Crystal record: MnSbO2I (P21/m)

This crystal was built from CdSbO2I (P21/m; itself a constructed crystal) by replacing Cd by Mn.

How was it computed?
PBEsol: plane-wave DFT (our DFT code), gave the structure
HSE06: hybrid DFT (our DFT code), relaxed for itself

Computing times, on virtual CPUs of a shared AMD EPYC server
Method | k-points | One run
PBEsol (our DFT code) | 4×6×3 | 61 s on 1 CPU
r2SCAN (our DFT code) | 4×6×3 | 66 s on 1 CPU
mTASK (VASP) | 4×6×3 | not given
r2SCAN0 (VASP) | 2×4×2 | not given
HSE06 (our DFT code) | 3×5×3 | 73 s on 4 CPUs
PBEsol+DMFT (w2dynamics) | 8×6×6 | not given
One run is the wall time to compute the 10-atom cell from scratch, at fixed geometry with those k-points, plus any analysis of its bands, orbitals and charges, which differs between methods. Semilocal runs correct the energies, forces and stresses of HSE06 (our DFT code) for a coarse k-mesh, and a single run's time leaves them out. DMFT's k-points and times are for primitive cells, which can have fewer atoms, and one run covers its bands and all the iterations of its loop.

The cell's proportions changed by 28% as it relaxed. Spin-orbit coupling is left out of the properties listed below, though the crystal holds I and Sb. The formation energy's elemental references include the I2 molecule and antiferromagnetic fcc Mn. The HSE06 k-mesh is coarse, which can put its gap about 0.05 eV off. Bulk MnSbO2I was computed with parallel spins. At its relaxed geometry under PBEsol, the lower of two antiparallel starts ends about 60 meV per magnetic atom lower, so the moment, gap and stability given are not the ground state's.

What does the calculation predict?
Band gap (eV): PBEsol gives 1.22, HSE06 gives 2.77
Formation energy (eV/atom): PBEsol gives −1.100, HSE06 gives −1.327
Spin moment per atom (μB): PBEsol gives 1.00, HSE06 gives 1.00
Volume per atom (Å³): PBEsol gives 20.41, HSE06 gives 21.79

In PBEsol the valence edge is mainly Mn d and O p; the conduction edge is mainly Mn d and Sb p. r2SCAN0 typically makes a semiconductor's gap 0.7 eV too wide. The hybrid r2SCAN0 in the program VASP disagrees on the band gap, giving 3.79 eV. The machine-learned potential MACE-MPA-0 has no result, as it relaxes the parent to another structure. Dynamical mean-field theory (PBEsol+DMFT in w2dynamics; U = 6.8 eV and J = 0.76 eV on Mn d; a static U of 3 eV on I p and 8 eV on O p and 2 eV on Sb p) describes the paramagnet at 600 K. Such results depend on U and J, and a gap is typically 0.6 eV off. The paramagnet is an insulator, whose states are 6% Mn d just below the gap and 1% just above. It has a gap of about 3.2 eV and unscreened d moments of up to 4.8 μB.

What is known of its stability?
At 0 K, PBEsol finds no imaginary vibration at the zone centre.

Where are the atoms?
{"space_group": "P21/m (No. 11)", "abc_angstrom": [6.937, 4.074, 7.222], "angles": [90, 90.23, 90], "sites": [["O", "2e", 0.0421, 0.25, 0.8977], ["O", "2e", 0.0117, 0.75, 0.6439], ["Mn", "2e", 0.0974, 0.75, 0.3706], ["Sb", "2e", 0.8299, 0.25, 0.1147], ["I", "2e", 0.4662, 0.75, 0.2694]]}